Relaxed structures from a DFT study of a Si vacancy near the interface of SiO2 on Si(110)

They can include metastable forms and reference structures, such as a clean host or a free molecule. Learned potentials proposed many of the starting structures, and made any amorphous part.

A periodic cell (H6O73Si151, charge -2), relaxed in r2SCAN:
230
Lattice="10.8886 0 0 0 11.5491 0 -0.1241 0.8352 31.0585" pbc="T T T"
Si 1.526 4.093 0.53
Si 1.511 0.319 0.606
Si 7.934 2.159 0.629
Si 7.964 6.079 0.628
Si 2.866 6.047 0.679
Si 1.437 7.901 0.661
Si 2.73 9.868 0.71
Si 6.634 0.209 0.841
Si 2.915 2.201 0.776
Si 6.673 4.131 0.845
Si 8.081 9.93 0.799
Si 6.697 8.036 0.853
Si 9.501 2.193 2.429
Si 0.03 4.108 2.431
Si 9.516 6.031 2.445
Si 0.013 0.292 2.478
Si -0.007 7.95 2.542
Si 9.541 9.902 2.618
Si 4.065 6.037 2.7
Si 3.993 9.877 2.699
Si 5.348 0.243 2.768
Si 4.052 2.201 2.798
Si 5.399 4.116 2.78
Si 5.387 7.988 2.772
Si 1.282 0.271 4.503
Si 8.183 2.186 4.451
Si 1.276 4.115 4.484
Si 8.185 6.029 4.462
Si 1.287 7.953 4.533
Si 6.813 0.26 4.586
Si 2.629 2.194 4.624
Si 6.828 4.109 4.601
Si 2.647 6.033 4.565
Si 6.821 7.957 4.605
Si 2.628 9.886 4.583
Si 8.178 9.887 4.56
Si 9.483 2.179 6.423
Si 10.84 4.107 6.442
Si 9.484 6.032 6.439
Si 5.412 0.26 6.489
Si 10.845 0.26 6.458
Si 4.04 2.187 6.508
Si 5.419 4.106 6.495
Si 4.04 6.026 6.478
Si 5.412 7.952 6.501
Si 10.844 7.952 6.478
Si 4.04 9.881 6.48
Si 9.493 9.882 6.502
Si 1.318 0.251 8.388
Si 6.753 0.254 8.418
Si 2.682 2.178 8.428
Si 8.124 2.174 8.357
Si 1.313 4.101 8.387
Si 6.759 4.099 8.418
Si 2.684 6.023 8.412
Si 8.114 6.027 8.373
Si 6.75 7.95 8.438
Si 1.324 7.95 8.404
Si 2.689 9.877 8.416
Si 8.114 9.877 8.415
Si 9.47 2.17 10.29
Si 5.4 4.099 10.342
Si 10.834 4.097 10.321
Si 9.476 6.025 10.299
Si 10.84 7.947 10.331
Si 9.474 9.87 10.337
Si 5.397 11.797 10.345
Si 10.838 11.798 10.312
Si 4.032 2.176 10.359
Si 4.031 6.019 10.352
Si 5.396 7.946 10.374
Si 4.034 9.872 10.357
Si 8.13 2.164 12.23
Si 8.126 6.02 12.229
Si 2.652 2.18 12.27
Si 1.28 4.096 12.273
Si 6.766 4.091 12.252
Si 2.657 6.015 12.275
Si 1.307 7.949 12.268
Si 6.749 7.937 12.312
Si 2.659 9.876 12.277
Si 8.125 9.862 12.277
Si 1.296 11.799 12.254
Si 6.758 11.794 12.262
Si 9.492 6.032 14.148
Si 9.428 2.135 14.179
Si 4.026 2.189 14.18
Si 5.408 4.096 14.178
Si 10.795 4.051 14.198
Si 4.002 5.999 14.218
Si -0.029 7.949 14.217
Si 5.347 7.946 14.238
Si 4.012 9.879 14.214
Si 9.494 9.878 14.2
Si -0.034 11.811 14.192
Si 5.361 11.805 14.164
Si 6.884 3.995 15.997
Si 8.058 6.052 16.002
Si 6.768 11.875 16.02
Si 2.707 2.125 16.131
Si 8.06 9.924 16.07
Si 8.307 2.098 16.22
Si 1.218 3.963 16.17
Si 2.614 5.909 16.154
Si 1.342 7.933 16.166
Si 6.693 7.988 16.184
Si 2.669 9.879 16.159
Si 1.278 11.788 16.154
Si 9.483 6.272 17.835
Si 9.487 10.214 17.896
Si 4.158 2.18 18.025
Si 5.619 4.038 17.957
Si 4.104 5.887 18.006
Si 10.726 8.209 17.97
Si 5.448 11.767 17.971
Si -0.062 0.59 18.075
Si 10.784 4.338 18.115
Si 5.263 7.915 18.13
Si 3.978 9.948 18.151
O 9.45 3.571 18.762
O 6.756 3.958 19.187
O 8.506 5.979 19.18
H 3.308 2.231 19.256
O 8.592 10.153 19.316
O 6.415 11.699 19.317
O 0.982 4.425 19.358
O 3.243 5.817 19.419
O 0.902 11.623 19.384
Si 8.273 4.405 19.534
O 6.067 7.68 19.581
O 3.126 10.217 19.563
Si 1.935 5.382 20.24
Si 7.469 10.869 20.203
Si 0.298 8.013 20.253
Si 1.77 10.688 20.341
O 1.129 6.689 20.733
H 9.861 7.943 20.9
O 1.018 9.344 20.856
O 8.526 4.166 21.108
Si 6.143 8.21 21.087
O 6.739 9.711 21.087
O 8.097 11.928 21.265
O 2.411 4.576 21.559
O 2.003 11.484 21.742
O 4.67 8.265 21.789
O 7.003 7.224 22.078
O 4.93 4.025 22.318
O 3.099 2.147 22.4
Si 3.338 3.738 22.539
Si 8.812 4.634 22.604
Si 7.696 0.863 22.744
O 6.582 2.027 22.742
O 9.242 6.199 22.757
Si 2.099 1.001 22.935
O 10.009 3.76 23.236
Si 8.136 7.284 23.243
Si 6.102 3.46 23.295
O 0.703 1.678 23.421
O 7.405 4.409 23.406
Si 4.493 8.365 23.387
O 8.457 8.878 23.442
O 9.013 1.336 23.533
O 7.048 11.187 23.55
O 3.265 9.322 23.771
Si 10.216 2.32 23.94
H 0.442 9.635 23.899
O 4.154 6.89 23.996
O 2.974 4.086 24.092
O 5.863 8.94 24.05
Si 7.269 9.735 24.177
O 2.686 11.801 24.257
O 0.843 9.903 24.729
O 5.423 3.354 24.782
O 7.846 6.836 24.8
Si 2.419 10.281 24.76
Si 3.975 3.832 25.344
Si 3.635 6.713 25.524
O 10.131 2.539 25.556
O 2.03 6.936 25.617
O 7.634 9.96 25.741
O 10.29 7.128 25.905
O 9.043 4.869 26.115
O 4.069 5.263 26.108
Si 8.809 6.469 26.051
H 6.676 0.728 26.26
O 3.375 2.692 26.311
O 2.89 10.076 26.303
O 4.371 7.874 26.363
Si 9.47 3.436 26.729
Si 0.819 7.046 26.679
Si 6.798 10.91 26.766
O 5.345 10.276 26.978
Si 4.085 9.3 27.068
O 8.145 2.785 27.412
O 8.12 7.036 27.401
O 1.408 1.319 27.54
O 1.033 8.313 27.648
Si 2.691 2.287 27.706
O 0.897 5.776 27.661
O 10.497 3.594 27.976
O 7.514 10.912 28.216
O 9.902 12.042 28.339
O 2.203 3.64 28.458
O 9.71 9.442 28.486
O 3.747 1.473 28.63
Si 0.819 4.472 28.583
O 3.86 8.909 28.626
O 7.374 4.948 28.689
Si 0.584 12.132 28.721
O 5.933 2.832 28.85
Si 7.456 3.35 28.768
Si 7.409 6.548 28.762
O 5.898 7.136 28.848
Si 0.388 9.188 28.822
O 1.148 10.62 28.884
Si 8.962 10.826 28.876
Si 4.758 7.995 29.625
Si 4.811 2.05 29.701
O 0.724 1.341 30.147
O 8.305 2.913 30.089
O 0.583 4.857 30.136
O 8.287 6.98 30.069
O 0.504 8.514 30.285
O 3.76 6.999 30.424
O 8.866 10.899 30.483
O 5.533 0.884 30.551
O 5.526 8.993 30.634
H 3.543 10.7 30.622
O 4.009 3.032 30.704
H 5.597 5.024 30.765

A periodic cell (H6O73Si151, charge -1, net moment 1 μB), relaxed in r2SCAN:
230
Lattice="10.8886 0 0 0 11.5491 0 -0.1241 0.8352 31.0585" pbc="T T T"
Si 1.522 4.096 0.531
Si 1.509 0.317 0.616
Si 7.937 2.154 0.618
Si 2.866 6.044 0.68
Si 7.963 6.081 0.655
Si 1.438 7.899 0.666
Si 2.731 9.867 0.704
Si 6.627 0.207 0.816
Si 2.912 2.201 0.765
Si 6.681 4.127 0.847
Si 8.073 9.926 0.804
Si 6.689 8.035 0.864
Si 9.51 2.184 2.428
Si 0.037 4.1 2.436
Si 0.022 0.283 2.491
Si 9.528 6.026 2.456
Si 0.003 7.946 2.549
Si 9.546 9.895 2.619
Si 4.076 6.028 2.696
Si 4.001 9.872 2.692
Si 5.357 0.237 2.754
Si 4.061 2.195 2.784
Si 5.41 4.107 2.78
Si 5.39 7.981 2.781
Si 8.198 2.172 4.449
Si 1.304 0.258 4.505
Si 1.298 4.102 4.479
Si 8.202 6.018 4.465
Si 1.31 7.941 4.53
Si 6.829 0.247 4.57
Si 2.649 2.181 4.615
Si 6.848 4.097 4.594
Si 2.666 6.019 4.56
Si 6.84 7.946 4.604
Si 2.649 9.874 4.581
Si 8.193 9.876 4.559
Si 9.512 2.162 6.421
Si -0.022 4.091 6.437
Si 9.513 6.017 6.435
Si -0.018 0.241 6.455
Si 5.442 0.243 6.476
Si 4.072 2.169 6.489
Si 5.45 4.088 6.487
Si 4.072 6.007 6.464
Si -0.016 7.935 6.474
Si 5.441 7.934 6.5
Si 4.072 9.864 6.47
Si 9.52 9.863 6.494
Si 1.362 0.228 8.376
Si 6.792 0.231 8.401
Si 2.721 2.156 8.406
Si 8.158 2.154 8.362
Si 1.354 4.079 8.372
Si 6.796 4.079 8.406
Si 2.724 6 8.394
Si 8.152 6.007 8.37
Si 1.368 7.927 8.389
Si 6.788 7.927 8.432
Si 2.729 9.854 8.406
Si 8.151 9.852 8.409
Si 4.078 2.147 10.326
Si 9.522 2.142 10.291
Si -0.007 4.07 10.305
Si 5.443 4.072 10.326
Si 4.077 5.993 10.327
Si 9.527 6 10.29
Si 0.008 7.918 10.318
Si 4.082 9.844 10.343
Si 9.531 9.837 10.32
Si -0.001 11.767 10.301
Si 5.443 11.769 10.327
Si 5.441 7.918 10.368
Si 2.704 2.142 12.232
Si 8.185 2.132 12.236
Si 6.828 4.064 12.223
Si 2.712 5.983 12.247
Si 8.183 5.992 12.225
Si 6.831 11.749 12.225
Si 1.351 11.756 12.237
Si 1.339 4.064 12.254
Si 1.361 7.916 12.26
Si 6.808 7.91 12.299
Si 2.72 9.839 12.27
Si 8.189 9.825 12.255
Si 4.153 2.124 14.076
Si 5.493 4.056 14.149
Si 9.546 5.994 14.15
Si 5.462 11.744 14.128
Si 9.479 2.109 14.205
Si -0.026 4.019 14.191
Si 4.089 5.967 14.159
Si 0.016 7.913 14.203
Si 5.426 7.906 14.234
Si 4.079 9.837 14.206
Si 9.53 9.831 14.201
Si -0.003 11.773 14.161
Si 2.88 2.074 16.011
Si 1.472 3.928 16.03
Si 6.946 3.937 15.996
Si 8.128 5.983 16.019
Si 6.827 11.847 16.019
Si 2.725 5.93 16.079
Si 2.714 9.847 16.147
Si 8.06 9.86 16.06
Si 1.38 11.797 16.07
Si 1.373 7.909 16.152
Si 6.715 7.905 16.224
Si 8.398 2.054 16.289
O 0.742 3.613 17.488
Si 5.658 3.997 17.936
Si 9.503 6.217 17.894
Si 9.448 10.093 17.91
Si -0.038 11.945 17.939
Si 4.205 2.141 17.979
Si 4.096 5.822 17.998
Si 10.755 8.147 17.976
Si 5.486 11.732 17.952
Si 5.239 7.866 18.188
Si 3.989 9.937 18.153
Si 0.007 4.474 18.653
O 6.815 3.874 19.135
H 3.278 2.198 19.153
O 8.449 5.977 19.188
O 9.606 3.629 19.269
O 3.044 5.617 19.254
O 0.86 11.679 19.329
O 6.45 11.681 19.294
O 8.62 10.147 19.353
O 3.099 10.293 19.518
O 6.036 7.66 19.639
Si 8.229 4.435 19.674
Si 1.738 5.304 20.161
Si 7.478 10.87 20.226
Si 0.313 8.022 20.268
Si 1.744 10.744 20.308
O 1.165 6.712 20.753
O 1.005 9.39 20.793
H 9.876 7.944 20.913
Si 6.099 8.233 21.134
O 6.729 9.719 21.092
O 8.18 4.343 21.266
O 8.077 11.951 21.277
O 2.292 4.458 21.445
O 1.956 11.556 21.689
O 4.615 8.337 21.799
O 6.928 7.257 22.154
O 4.859 4.075 22.308
O 3.096 2.143 22.44
Si 3.263 3.748 22.5
Si 7.649 0.914 22.746
O 6.569 2.11 22.701
Si 8.664 4.701 22.739
Si 2.041 1.024 22.93
O 9.161 6.249 22.874
O 9.896 3.78 23.208
Si 6.013 3.495 23.313
Si 8.058 7.355 23.323
O 0.652 1.746 23.37
Si 4.417 8.417 23.4
O 8.368 8.951 23.473
O 6.946 11.258 23.537
O 8.963 1.349 23.561
O 7.296 4.453 23.598
O 3.146 9.319 23.778
Si 10.163 2.353 23.927
O 2.867 4.151 24.035
O 4.119 6.928 23.993
O 5.769 9.026 24.074
Si 7.178 9.821 24.193
O 2.587 11.809 24.258
H 0.341 9.194 24.595
O 0.73 10.066 24.683
O 5.271 3.305 24.755
Si 2.328 10.296 24.776
O 7.786 6.93 24.886
Si 3.844 3.848 25.302
O 10.119 2.596 25.54
Si 3.598 6.739 25.518
O 1.991 6.994 25.614
O 7.568 10.056 25.745
O 10.279 7.197 25.916
O 9.05 4.93 26.12
O 3.988 5.27 26.076
Si 8.796 6.527 26.089
O 3.217 2.724 26.267
O 2.851 10.069 26.303
H 6.593 0.795 26.355
O 4.345 7.879 26.375
Si 9.457 3.481 26.721
Si 0.803 7.063 26.705
Si 6.736 10.963 26.811
O 5.294 10.3 27.01
Si 4.049 9.306 27.079
O 8.129 2.826 27.392
O 8.147 7.078 27.458
O 1.367 1.323 27.57
Si 2.642 2.302 27.704
O 0.884 5.779 27.657
O 1.022 8.323 27.678
O 10.473 3.616 27.979
O 7.477 10.914 28.248
O 9.866 12.048 28.356
O 2.175 3.644 28.49
O 9.689 9.445 28.486
O 3.75 1.507 28.582
Si 0.796 4.483 28.596
O 3.836 8.905 28.639
O 7.384 4.97 28.707
Si 0.545 12.138 28.749
O 5.933 2.858 28.847
Si 7.456 3.371 28.764
Si 7.413 6.569 28.796
Si 0.362 9.196 28.848
O 5.9 7.15 28.862
O 1.117 10.629 28.918
Si 8.935 10.824 28.886
Si 4.748 7.998 29.633
Si 4.804 2.064 29.675
O 8.308 2.917 30.079
O 0.559 4.88 30.146
O 8.29 6.995 30.102
O 0.685 1.344 30.177
O 0.477 8.515 30.307
O 3.758 6.989 30.426
O 5.525 0.894 30.526
O 8.866 10.88 30.495
H 3.543 10.704 30.616
O 3.999 3.032 30.689
O 5.509 8.992 30.653
H 5.6 5.027 30.771

A periodic cell (H6O73Si151, charge -1, net moment 1 μB), relaxed in r2SCAN:
230
Lattice="10.8886 0 0 0 11.5491 0 -0.1241 0.8352 31.0585" pbc="T T T"
Si 1.532 4.094 0.536
Si 1.514 0.32 0.606
Si 7.933 2.166 0.632
Si 7.964 6.085 0.628
Si 2.87 6.05 0.674
Si 1.441 7.903 0.663
Si 2.733 9.87 0.706
Si 6.639 0.212 0.843
Si 2.918 2.201 0.779
Si 6.673 4.138 0.845
Si 6.696 8.042 0.847
Si 8.084 9.933 0.797
Si 9.506 2.196 2.435
Si 0.034 4.111 2.436
Si 9.519 6.034 2.445
Si 0.016 0.292 2.482
Si -0.002 7.951 2.544
Si 9.545 9.902 2.618
Si 4.068 6.039 2.698
Si 3.997 9.878 2.695
Si 5.352 0.244 2.769
Si 4.057 2.202 2.8
Si 5.402 4.118 2.781
Si 5.389 7.989 2.769
Si 1.289 0.27 4.503
Si 8.184 2.186 4.452
Si 1.285 4.117 4.484
Si 8.188 6.03 4.458
Si 1.294 7.952 4.532
Si 6.816 0.26 4.585
Si 2.634 2.194 4.625
Si 6.831 4.111 4.599
Si 2.653 6.034 4.564
Si 6.825 7.958 4.602
Si 2.634 9.885 4.58
Si 8.18 9.887 4.558
Si 9.491 2.179 6.423
Si 10.846 4.109 6.441
Si 9.49 6.032 6.434
Si 5.418 0.259 6.487
Si 10.848 0.257 6.453
Si 4.046 2.185 6.507
Si 5.424 4.105 6.493
Si 4.047 6.025 6.475
Si 5.418 7.951 6.497
Si 10.85 7.951 6.475
Si 4.047 9.88 6.474
Si 9.498 9.879 6.498
Si 1.328 0.248 8.382
Si 6.761 0.252 8.414
Si 2.688 2.177 8.425
Si 8.127 2.175 8.358
Si 1.322 4.1 8.384
Si 6.765 4.099 8.414
Si 2.692 6.022 8.409
Si 8.121 6.026 8.366
Si 1.332 7.947 8.398
Si 6.756 7.947 8.433
Si 2.695 9.873 8.408
Si 8.12 9.873 8.413
Si 9.48 2.168 10.29
Si 5.406 4.096 10.337
Si 10.841 4.096 10.315
Si 4.038 6.014 10.349
Si 9.483 6.023 10.291
Si -0.037 7.943 10.326
Si 4.045 9.867 10.344
Si 9.482 9.864 10.334
Si 5.402 11.794 10.338
Si 10.844 11.793 10.305
Si 4.039 2.173 10.353
Si 5.403 7.941 10.367
Si 8.132 2.16 12.226
Si 6.772 4.088 12.245
Si 8.131 6.017 12.223
Si 1.313 11.787 12.235
Si 2.659 2.176 12.263
Si 1.289 4.093 12.269
Si 2.672 6.004 12.277
Si 1.321 7.939 12.263
Si 6.752 7.933 12.306
Si 2.673 9.867 12.262
Si 8.127 9.858 12.27
Si 6.763 11.79 12.254
Si 9.493 6.026 14.142
Si 9.439 2.129 14.175
Si 4.036 2.185 14.171
Si 5.432 4.079 14.181
Si 10.803 4.05 14.198
Si 4.016 5.982 14.224
Si -0.022 7.936 14.204
Si 5.349 7.936 14.233
Si 4.021 9.875 14.198
Si 9.5 9.863 14.192
Si -0.035 11.802 14.158
Si 5.372 11.803 14.157
Si 6.912 3.964 16.009
Si 8.052 6.038 15.991
Si 8.038 9.898 16.046
Si 6.773 11.864 16.022
Si 2.735 2.152 16.134
Si 2.677 9.868 16.141
Si 1.329 11.807 16.086
Si 8.348 2.059 16.238
Si 1.232 3.975 16.169
Si 2.636 5.911 16.166
Si 1.343 7.928 16.152
Si 6.676 7.968 16.184
Si 9.464 6.264 17.82
Si 9.413 10.112 17.909
Si 10.803 11.974 17.947
Si 4.172 2.18 18.035
Si 5.651 4.023 17.967
Si 4.13 5.875 18.023
Si 10.734 8.174 17.963
Si 5.45 11.762 17.969
Si 10.808 4.38 18.117
Si 5.253 7.921 18.144
Si 3.96 9.961 18.139
O 9.506 3.552 18.759
O 6.798 3.911 19.183
O 8.515 5.947 19.174
H 3.312 2.23 19.258
O 8.562 10.121 19.337
O 0.833 11.715 19.327
O 6.412 11.684 19.313
O 0.994 4.497 19.36
O 3.295 5.795 19.445
Si 8.31 4.369 19.539
O 3.056 10.287 19.5
O 6.063 7.694 19.587
Si 7.445 10.858 20.227
Si 1.966 5.42 20.263
Si 0.301 8.035 20.25
Si 1.713 10.765 20.294
O 1.205 6.764 20.731
O 0.945 9.427 20.778
H 9.871 7.915 20.897
O 8.57 4.143 21.109
Si 6.112 8.207 21.104
O 6.704 9.712 21.107
O 8.086 11.926 21.264
O 2.394 4.604 21.585
O 1.967 11.563 21.674
O 4.631 8.262 21.783
O 6.965 7.217 22.091
O 4.917 4.043 22.319
O 3.089 2.168 22.402
Si 3.329 3.756 22.556
Si 8.816 4.639 22.608
Si 7.687 0.877 22.744
O 6.567 2.037 22.724
O 9.223 6.213 22.736
Si 2.079 1.022 22.92
Si 8.111 7.281 23.248
Si 6.092 3.468 23.288
O 10.011 3.79 23.268
O 0.697 1.705 23.422
O 7.397 4.417 23.385
Si 4.451 8.365 23.385
O 8.417 8.876 23.442
O 9.002 1.37 23.517
O 7.043 11.203 23.553
O 3.191 9.284 23.763
Si 10.21 2.335 23.95
O 4.146 6.886 24
O 5.815 8.973 24.033
O 2.97 4.097 24.109
Si 7.235 9.744 24.174
O 2.681 11.795 24.218
H 0.391 9.217 24.498
O 0.784 10.081 24.636
Si 2.385 10.29 24.742
O 5.423 3.364 24.778
O 7.85 6.827 24.806
Si 3.979 3.837 25.356
Si 3.64 6.717 25.534
O 10.124 2.533 25.567
O 2.031 6.947 25.635
O 7.601 9.953 25.738
O 10.304 7.147 25.901
O 9.071 4.878 26.129
O 4.071 5.269 26.121
Si 8.82 6.473 26.057
H 6.683 0.738 26.262
O 3.384 2.695 26.321
O 2.881 10.067 26.278
O 4.382 7.884 26.357
Si 9.473 3.435 26.74
Si 0.822 7.034 26.704
Si 6.786 10.919 26.769
O 5.325 10.305 26.986
Si 4.08 9.31 27.06
O 8.14 2.796 27.416
O 8.136 7.043 27.406
O 1.413 1.319 27.545
Si 2.696 2.286 27.714
O 0.884 5.763 27.674
O 1.029 8.31 27.66
O 10.498 3.577 27.991
O 7.511 10.912 28.215
O 9.901 12.045 28.338
O 2.206 3.638 28.47
O 9.708 9.445 28.487
O 3.75 1.473 28.64
Si 0.816 4.457 28.598
O 3.854 8.911 28.618
O 7.373 4.957 28.694
Si 0.583 12.134 28.723
Si 7.455 3.359 28.774
Si 7.415 6.557 28.764
O 5.905 7.15 28.844
Si 0.383 9.191 28.832
O 5.934 2.839 28.859
O 1.146 10.621 28.89
Si 8.96 10.83 28.874
Si 4.758 8.003 29.618
Si 4.815 2.051 29.707
O 8.308 2.924 30.094
O 0.579 4.849 30.149
O 8.292 6.986 30.072
O 0.719 1.341 30.152
O 0.496 8.517 30.295
O 3.763 7.003 30.42
O 8.867 10.904 30.482
O 5.538 0.885 30.557
O 5.521 9 30.633
H 3.547 10.702 30.619
O 4.015 3.033 30.713
H 5.594 5.029 30.768

A periodic cell (H6O73Si151), relaxed in r2SCAN:
230
Lattice="10.8886 0 0 0 11.5491 0 -0.1241 0.8352 31.0585" pbc="T T T"
Si 1.53 4.096 0.543
Si 1.513 0.317 0.618
Si 7.938 2.157 0.627
Si 2.873 6.047 0.676
Si 7.96 6.085 0.66
Si 1.444 7.899 0.664
Si 2.736 9.867 0.704
Si 6.636 0.207 0.82
Si 2.914 2.201 0.777
Si 8.077 9.922 0.803
Si 6.683 4.128 0.856
Si 6.686 8.037 0.861
Si 9.517 2.18 2.437
Si 0.043 4.097 2.445
Si 0.026 0.277 2.495
Si 9.534 6.023 2.458
Si 0.01 7.94 2.549
Si 9.553 9.888 2.619
Si 4.084 6.023 2.696
Si 4.008 9.867 2.692
Si 5.366 0.23 2.76
Si 4.071 2.187 2.792
Si 5.416 4.101 2.79
Si 5.395 7.976 2.784
Si 1.314 0.248 4.504
Si 8.208 2.163 4.459
Si 1.31 4.093 4.484
Si 8.212 6.009 4.468
Si 1.321 7.932 4.528
Si 6.841 0.237 4.574
Si 2.659 2.171 4.622
Si 6.858 4.088 4.6
Si 2.676 6.01 4.561
Si 6.85 7.936 4.603
Si 2.659 9.865 4.581
Si 8.203 9.865 4.561
Si 9.527 2.15 6.431
Si -0.009 4.078 6.441
Si 9.527 6.003 6.436
Si -0.007 0.227 6.453
Si 5.457 0.228 6.481
Si 4.087 2.155 6.494
Si 5.463 4.074 6.494
Si 4.086 5.993 6.464
Si -0.003 7.921 6.473
Si 5.454 7.919 6.5
Si 4.087 9.85 6.467
Si 9.534 9.848 6.494
Si 2.735 2.139 8.409
Si 8.174 2.138 8.375
Si 1.369 4.061 8.375
Si 6.814 4.062 8.413
Si 2.74 5.981 8.396
Si 8.171 5.989 8.371
Si 1.385 7.907 8.386
Si 6.805 7.906 8.429
Si 2.744 9.834 8.401
Si 8.169 9.83 8.412
Si 1.379 11.759 8.367
Si 6.812 11.761 8.405
Si 4.096 2.126 10.326
Si 9.546 2.12 10.305
Si 5.46 4.049 10.332
Si 0.012 4.05 10.311
Si 4.095 5.968 10.329
Si 9.546 5.981 10.291
Si 0.038 7.891 10.321
Si 4.106 9.818 10.331
Si 9.554 9.809 10.321
Si 0.018 11.742 10.289
Si 5.459 11.747 10.326
Si 5.46 7.892 10.363
Si 2.728 2.118 12.234
Si 8.194 2.107 12.246
Si 6.849 4.041 12.23
Si 8.199 5.97 12.224
Si 8.201 9.796 12.25
Si 1.389 11.721 12.203
Si 6.849 11.723 12.224
Si 1.359 4.036 12.259
Si 2.75 5.937 12.26
Si 1.398 7.879 12.263
Si 6.817 7.884 12.299
Si 2.754 9.808 12.256
Si 4.173 2.102 14.087
Si 0.027 11.721 14.107
Si 5.49 11.732 14.13
Si 9.545 2.068 14.188
Si 0.002 4.005 14.206
Si 5.562 3.993 14.187
Si 4.128 5.911 14.182
Si 9.553 5.966 14.151
Si 0.032 7.878 14.188
Si 5.426 7.87 14.232
Si 4.099 9.821 14.2
Si 9.538 9.788 14.195
Si 2.902 2.084 16.026
Si 8.146 5.953 16.032
Si 8.029 9.764 16.037
Si 1.404 11.808 16.004
Si 1.482 3.925 16.059
Si 7.027 3.876 16.074
Si 2.747 5.917 16.091
Si 1.384 7.892 16.13
Si 2.712 9.835 16.121
Si 6.832 11.762 16.053
Si 6.67 7.842 16.236
Si 8.488 1.909 16.288
O 0.749 3.606 17.518
Si 10.712 11.902 17.735
Si 9.508 6.216 17.898
Si 10.769 8.135 17.945
Si 9.378 10.014 17.889
Si 4.216 2.136 18.003
Si 5.683 3.984 17.971
Si 4.105 5.809 18.015
Si 5.476 11.718 17.979
Si 3.917 9.971 18.147
Si 5.195 7.875 18.226
Si 0.019 4.491 18.678
H 3.289 2.186 19.175
O 9.603 3.628 19.244
O 6.822 3.87 19.182
O 8.453 5.981 19.188
O 0.621 11.855 19.202
O 3.063 5.545 19.262
O 6.447 11.664 19.307
O 8.617 10.148 19.352
O 2.897 10.452 19.377
O 6.033 7.678 19.645
Si 8.242 4.443 19.697
Si 1.75 5.359 20.193
Si 0.302 8.078 20.234
Si 1.55 10.91 20.181
Si 7.478 10.866 20.248
O 1.257 6.832 20.7
O 0.839 9.543 20.674
H 9.881 7.902 20.889
O 6.734 9.714 21.105
Si 6.092 8.232 21.152
O 8.233 4.355 21.281
O 8.081 11.958 21.278
O 2.262 4.543 21.503
O 1.795 11.721 21.547
O 4.599 8.338 21.789
O 6.915 7.257 22.17
O 4.84 4.103 22.312
O 3.061 2.186 22.405
Si 3.246 3.785 22.524
Si 7.64 0.942 22.744
O 6.567 2.144 22.669
Si 8.666 4.734 22.767
Si 1.988 1.073 22.872
O 9.158 6.284 22.88
Si 6.003 3.517 23.307
O 9.891 3.824 23.26
Si 8.047 7.378 23.341
O 0.635 1.796 23.389
Si 4.392 8.417 23.395
O 8.336 8.977 23.471
O 6.926 11.29 23.528
O 8.949 1.385 23.557
O 7.278 4.487 23.588
O 3.096 9.29 23.746
Si 10.144 2.383 23.956
O 4.122 6.926 23.992
O 2.864 4.155 24.065
O 5.734 9.06 24.056
O 2.565 11.78 24.132
Si 7.147 9.85 24.189
O 5.273 3.303 24.748
O 0.699 10.095 24.661
Si 2.299 10.297 24.734
H 0.27 9.249 24.802
O 7.789 6.951 24.901
Si 3.856 3.852 25.322
Si 3.607 6.742 25.524
O 10.101 2.596 25.567
O 1.998 6.975 25.626
O 7.541 10.079 25.738
O 10.287 7.211 25.924
O 9.052 4.943 26.129
O 4.017 5.279 26.085
Si 8.802 6.542 26.103
O 3.235 2.727 26.287
O 2.849 10.091 26.256
H 6.604 0.823 26.381
O 4.344 7.904 26.36
Si 9.448 3.496 26.742
Si 0.811 7.064 26.716
Si 6.726 10.983 26.821
O 5.276 10.338 27.005
Si 4.038 9.332 27.061
O 8.119 2.843 27.406
O 8.154 7.091 27.471
O 1.363 1.337 27.577
Si 2.642 2.311 27.72
O 0.874 5.795 27.687
O 1.038 8.342 27.666
O 10.467 3.628 27.997
O 7.477 10.902 28.251
O 9.863 12.051 28.362
O 2.174 3.657 28.498
O 9.7 9.447 28.482
O 3.741 1.51 28.604
Si 0.792 4.491 28.614
O 3.832 8.924 28.624
O 7.37 4.983 28.718
Si 7.446 3.385 28.778
Si 7.409 6.582 28.802
Si 0.373 9.204 28.845
Si 0.542 12.147 28.754
O 5.926 2.863 28.859
O 5.898 7.171 28.857
O 1.122 10.64 28.919
Si 8.937 10.82 28.886
Si 4.741 8.016 29.622
Si 4.803 2.066 29.689
O 8.306 2.93 30.089
O 8.287 7.002 30.11
O 0.682 1.349 30.184
O 0.557 4.877 30.167
O 0.491 8.516 30.301
O 3.751 7.003 30.414
O 5.527 0.895 30.537
O 8.87 10.87 30.496
H 3.549 10.706 30.618
O 4.003 3.036 30.706
O 5.501 9 30.655
H 5.595 5.029 30.786
